Relaxed structures from a DFT study of CH3C(O)CHC(CH2)O adsorbed on Sc/Si-terminated ScSi(010) (axes c < a < b)

They can include metastable forms and reference structures, such as a clean host or a free molecule. Learned potentials proposed many of the starting structures, and made any amorphous part.

A slab (C5H6O2Sc32Si32), relaxed in rev-vdW-DF2 with the first 32 atoms held:
77
Lattice="10.8048 0 0 -0.896 10.7675 0 0 0 25" pbc="T T F"
Sc 0.619 0.673 6
Sc 6.022 0.673 6
Sc 3.096 3.365 6
Sc 8.499 3.365 6
Sc 0.171 6.057 6
Sc 5.574 6.057 6
Sc 2.648 8.749 6
Sc 8.051 8.749 6
Si 3.321 0.673 6.562
Si 8.723 0.673 6.562
Si 0.395 3.365 6.562
Si 5.798 3.365 6.562
Si 2.873 6.057 6.562
Si 8.275 6.057 6.562
Si -0.053 8.749 6.562
Si 5.35 8.749 6.562
Si 4.559 2.019 8.182
Si 9.961 2.019 8.182
Si 1.634 4.711 8.182
Si 7.036 4.711 8.182
Si 4.111 7.403 8.182
Si 9.514 7.403 8.182
Si 1.186 10.095 8.182
Si 6.588 10.095 8.182
Sc 1.858 2.019 8.744
Sc 7.26 2.019 8.744
Sc 4.335 4.711 8.744
Sc 9.738 4.711 8.744
Sc 1.41 7.403 8.744
Sc 6.812 7.403 8.744
Sc 3.887 10.095 8.744
Sc 9.289 10.095 8.744
Sc 4.571 2.023 10.937
Sc 9.963 2.022 10.93
Sc 1.633 4.721 10.948
Sc 7.047 4.707 10.937
Sc 4.104 7.409 10.937
Sc 9.516 7.393 10.946
Sc 1.185 10.089 10.925
Sc 6.578 10.093 10.939
Si 1.872 2.031 11.479
Si 7.265 2.016 11.512
Si 4.336 4.711 11.49
Si 9.751 4.707 11.527
Si 1.398 7.408 11.522
Si 6.816 7.405 11.492
Si 3.881 10.102 11.515
Si 9.278 10.082 11.476
Si 0.629 0.664 12.979
Si 3.1 3.369 13.134
Si 8.499 3.371 13.139
Si 2.651 8.744 13.137
Si 8.056 8.741 13.139
Si 6.023 0.676 13.153
Si 0.174 6.059 13.203
Si 5.575 6.058 13.156
Sc 5.796 3.373 13.584
Sc 2.884 6.054 13.584
Sc 8.266 6.061 13.584
Sc 5.356 8.743 13.583
Sc 8.753 0.672 13.748
Sc 0.403 3.269 13.743
Sc -0.058 8.829 13.696
Sc 3.297 0.677 13.764
O 2.785 0.432 15.699
O 9.316 0.8 15.669
C 10.602 0.986 15.909
C 0.316 2.288 15.99
H 10.373 3.062 16.219
H 2.376 8.651 16.223
C 1.031 10.339 16.199
C -0.343 10.517 16.162
H 1.323 2.426 16.39
H 9.836 9.72 16.578
C 1.632 9.132 16.877
H 0.873 8.398 17.182
H 2.163 9.476 17.779

A slab (C5H6O2Sc32Si32), relaxed in rev-vdW-DF2 with the first 32 atoms held:
77
Lattice="10.8048 0 0 -0.896 10.7675 0 0 0 25" pbc="T T F"
Sc 0.619 0.673 6
Sc 6.022 0.673 6
Sc 3.096 3.365 6
Sc 8.499 3.365 6
Sc 0.171 6.057 6
Sc 5.574 6.057 6
Sc 2.648 8.749 6
Sc 8.051 8.749 6
Si 3.321 0.673 6.562
Si 8.723 0.673 6.562
Si 0.395 3.365 6.562
Si 5.798 3.365 6.562
Si 2.873 6.057 6.562
Si 8.275 6.057 6.562
Si -0.053 8.749 6.562
Si 5.35 8.749 6.562
Si 4.559 2.019 8.182
Si 9.961 2.019 8.182
Si 1.634 4.711 8.182
Si 7.036 4.711 8.182
Si 4.111 7.403 8.182
Si 9.514 7.403 8.182
Si 1.186 10.095 8.182
Si 6.588 10.095 8.182
Sc 1.858 2.019 8.744
Sc 7.26 2.019 8.744
Sc 4.335 4.711 8.744
Sc 9.738 4.711 8.744
Sc 1.41 7.403 8.744
Sc 6.812 7.403 8.744
Sc 3.887 10.095 8.744
Sc 9.289 10.095 8.744
Sc 4.559 2.017 10.933
Sc 9.977 2.017 10.945
Sc 1.635 4.697 10.936
Sc 7.035 4.721 10.939
Sc 4.105 7.391 10.935
Sc 9.5 7.407 10.938
Sc 1.177 10.094 10.946
Sc 6.596 10.095 10.923
Si 1.866 2.003 11.53
Si 7.275 2.03 11.462
Si 4.337 4.704 11.507
Si 9.734 4.707 11.495
Si 1.404 7.402 11.484
Si 6.8 7.407 11.518
Si 3.877 10.084 11.497
Si 9.286 10.102 11.521
Si 6.055 0.68 12.986
Si 3.089 3.367 13.134
Si 8.498 3.357 13.146
Si 2.631 8.741 13.123
Si 8.052 8.746 13.146
Si 0.625 0.669 13.2
Si 5.567 6.047 13.156
Si 0.167 6.056 13.156
Sc 0.389 3.373 13.586
Sc 8.277 6.049 13.581
Sc 2.86 6.059 13.577
Sc -0.054 8.737 13.587
Sc 8.666 0.673 13.661
Sc 5.797 3.331 13.701
Sc 5.33 8.77 13.749
Sc 3.434 0.681 13.82
O 4.373 0.873 15.596
O 5.419 9.329 15.653
C 5.455 1.518 15.989
C 5.449 2.919 16.06
H 4.477 3.423 16.072
C 6.099 10.236 16.312
C 6.676 0.813 16.38
H 7.959 9.152 16.356
H 6.273 3.423 16.571
H 7.377 1.433 16.944
C 7.307 9.708 17.05
H 7.882 10.501 17.544
H 6.967 8.99 17.814

A slab (C5H6O2Sc32Si32), relaxed in rev-vdW-DF2 with the first 32 atoms held:
77
Lattice="10.8048 0 0 -0.896 10.7675 0 0 0 25" pbc="T T F"
Sc 0.619 0.673 6
Sc 6.022 0.673 6
Sc 3.096 3.365 6
Sc 8.499 3.365 6
Sc 0.171 6.057 6
Sc 5.574 6.057 6
Sc 2.648 8.749 6
Sc 8.051 8.749 6
Si 3.321 0.673 6.562
Si 8.723 0.673 6.562
Si 0.395 3.365 6.562
Si 5.798 3.365 6.562
Si 2.873 6.057 6.562
Si 8.275 6.057 6.562
Si -0.053 8.749 6.562
Si 5.35 8.749 6.562
Si 4.559 2.019 8.182
Si 9.961 2.019 8.182
Si 1.634 4.711 8.182
Si 7.036 4.711 8.182
Si 4.111 7.403 8.182
Si 9.514 7.403 8.182
Si 1.186 10.095 8.182
Si 6.588 10.095 8.182
Sc 1.858 2.019 8.744
Sc 7.26 2.019 8.744
Sc 4.335 4.711 8.744
Sc 9.738 4.711 8.744
Sc 1.41 7.403 8.744
Sc 6.812 7.403 8.744
Sc 3.887 10.095 8.744
Sc 9.289 10.095 8.744
Sc 4.558 2.033 10.944
Sc 9.977 2.014 10.94
Sc 1.637 4.696 10.943
Sc 7.026 4.725 10.94
Sc 4.112 7.397 10.924
Sc 9.498 7.403 10.938
Sc 1.185 10.099 10.929
Sc 6.604 10.102 10.935
Si 1.874 2.011 11.535
Si 7.263 2.026 11.479
Si 4.324 4.72 11.528
Si 9.738 4.711 11.482
Si 1.395 7.389 11.464
Si 6.805 7.415 11.521
Si 3.901 10.104 11.489
Si 9.298 10.093 11.523
Si 2.637 8.733 12.975
Si 6.035 0.699 13.109
Si 0.175 6.047 13.114
Si 0.628 0.672 13.166
Si 3.1 3.367 13.206
Si 8.501 3.37 13.153
Si 5.569 6.066 13.161
Si 8.048 8.754 13.159
Sc 8.72 0.685 13.584
Sc 0.388 3.371 13.581
Sc 5.81 3.37 13.581
Sc 8.283 6.056 13.581
Sc 3.348 0.576 13.747
Sc 2.862 6.134 13.685
Sc -0.02 8.733 13.755
Sc 5.311 8.78 13.758
O 0.428 8.515 15.715
O 4.671 8.947 15.655
C 3.388 9.117 15.922
C 2.823 10.402 15.979
H 4.445 0.447 16.126
H -0.019 5.967 16.246
C 1.294 7.675 16.23
C 2.665 7.874 16.215
H 1.843 10.514 16.45
H 3.297 7.101 16.664
C 0.702 6.467 16.912
H 1.467 5.748 17.234
H 0.149 6.812 17.8

A slab (C5H6O2Sc32Si32), relaxed in rev-vdW-DF2 with the first 32 atoms held:
77
Lattice="10.8048 0 0 -0.896 10.7675 0 0 0 25" pbc="T T F"
Sc 0.619 0.673 6
Sc 6.022 0.673 6
Sc 3.096 3.365 6
Sc 8.499 3.365 6
Sc 0.171 6.057 6
Sc 5.574 6.057 6
Sc 2.648 8.749 6
Sc 8.051 8.749 6
Si 3.321 0.673 6.562
Si 8.723 0.673 6.562
Si 0.395 3.365 6.562
Si 5.798 3.365 6.562
Si 2.873 6.057 6.562
Si 8.275 6.057 6.562
Si -0.053 8.749 6.562
Si 5.35 8.749 6.562
Si 4.559 2.019 8.182
Si 9.961 2.019 8.182
Si 1.634 4.711 8.182
Si 7.036 4.711 8.182
Si 4.111 7.403 8.182
Si 9.514 7.403 8.182
Si 1.186 10.095 8.182
Si 6.588 10.095 8.182
Sc 1.858 2.019 8.744
Sc 7.26 2.019 8.744
Sc 4.335 4.711 8.744
Sc 9.738 4.711 8.744
Sc 1.41 7.403 8.744
Sc 6.812 7.403 8.744
Sc 3.887 10.095 8.744
Sc 9.289 10.095 8.744
Sc 4.559 2.027 10.937
Sc 9.956 2.02 10.931
Sc 1.633 4.717 10.946
Sc 7.043 4.719 10.928
Sc 4.112 7.415 10.938
Sc 9.514 7.394 10.941
Sc 1.185 10.097 10.925
Sc 6.584 10.101 10.95
Si 1.861 2.033 11.51
Si 7.26 2.02 11.498
Si 4.33 4.718 11.489
Si 9.751 4.706 11.522
Si 1.407 7.404 11.506
Si 6.818 7.414 11.505
Si 3.889 10.108 11.519
Si 9.274 10.086 11.467
Si 0.612 0.651 12.993
Si 3.083 3.392 13.136
Si 8.469 3.379 13.088
Si 2.654 8.752 13.15
Si 6.037 0.682 13.16
Si 0.181 6.054 13.176
Si 5.577 6.065 13.161
Si 8.059 8.771 13.168
Sc 5.788 3.381 13.575
Sc 2.88 6.066 13.583
Sc 8.28 6.058 13.59
Sc -0.049 8.771 13.605
Sc 5.357 8.753 13.594
Sc 3.31 0.691 13.752
Sc 8.789 0.746 13.812
Sc 0.341 3.29 13.832
H 9.901 10.103 15.547
O 9.457 1.364 15.621
O 2.856 0.687 15.745
C 1.567 0.774 15.964
C 0.932 2.017 16.033
C 10.318 2.311 16.007
H 1.615 2.87 16.149
C 9.926 3.647 16.109
H 8.865 3.891 16.11
H 0.698 9.412 16.149
C -0.036 10.233 16.229
H -0.192 4.369 16.555
H -0.471 10.211 17.24

A slab (C5H6O2Sc32Si32), relaxed in rev-vdW-DF2 with the first 32 atoms held:
77
Lattice="10.8048 0 0 -0.896 10.7675 0 0 0 25" pbc="T T F"
Sc 0.619 0.673 6
Sc 6.022 0.673 6
Sc 3.096 3.365 6
Sc 8.499 3.365 6
Sc 0.171 6.057 6
Sc 5.574 6.057 6
Sc 2.648 8.749 6
Sc 8.051 8.749 6
Si 3.321 0.673 6.562
Si 8.723 0.673 6.562
Si 0.395 3.365 6.562
Si 5.798 3.365 6.562
Si 2.873 6.057 6.562
Si 8.275 6.057 6.562
Si -0.053 8.749 6.562
Si 5.35 8.749 6.562
Si 4.559 2.019 8.182
Si 9.961 2.019 8.182
Si 1.634 4.711 8.182
Si 7.036 4.711 8.182
Si 4.111 7.403 8.182
Si 9.514 7.403 8.182
Si 1.186 10.095 8.182
Si 6.588 10.095 8.182
Sc 1.858 2.019 8.744
Sc 7.26 2.019 8.744
Sc 4.335 4.711 8.744
Sc 9.738 4.711 8.744
Sc 1.41 7.403 8.744
Sc 6.812 7.403 8.744
Sc 3.887 10.095 8.744
Sc 9.289 10.095 8.744
Sc 4.55 2.019 10.94
Sc 9.963 2.011 10.924
Sc 1.646 4.718 10.935
Sc 7.039 4.71 10.934
Sc 4.126 7.403 10.936
Sc 9.515 7.411 10.945
Sc 1.181 10.108 10.938
Sc 6.592 10.08 10.944
Si 1.854 2.031 11.518
Si 7.252 2.004 11.463
Si 4.343 4.71 11.507
Si 9.748 4.721 11.499
Si 1.412 7.409 11.484
Si 6.83 7.396 11.529
Si 3.891 10.099 11.495
Si 9.283 10.097 11.519
Si 8.496 3.329 12.991
Si 0.623 0.673 13.148
Si 6.031 0.674 13.146
Si 0.179 6.077 13.122
Si 5.572 6.064 13.134
Si 3.108 3.372 13.157
Si 8.056 8.742 13.197
Si 2.649 8.753 13.156
Sc 3.33 0.672 13.581
Sc 2.87 6.069 13.577
Sc -0.041 8.751 13.587
Sc 5.342 8.754 13.585
Sc 8.72 0.723 13.653
Sc 0.375 3.385 13.749
Sc 5.835 3.369 13.706
Sc 8.277 5.947 13.818
O 8.166 5.011 15.599
O -0.167 3.275 15.656
C 7.62 3.879 16.003
C 6.223 3.756 16.061
H 5.632 4.678 16.063
C 9.799 2.535 16.341
H 0.223 0.768 16.394
C 8.434 2.738 16.419
H 5.794 2.894 16.579
H 7.883 1.994 16.998
C 10.438 1.389 17.089
H 9.704 0.763 17.612
H 0.339 1.8 17.829
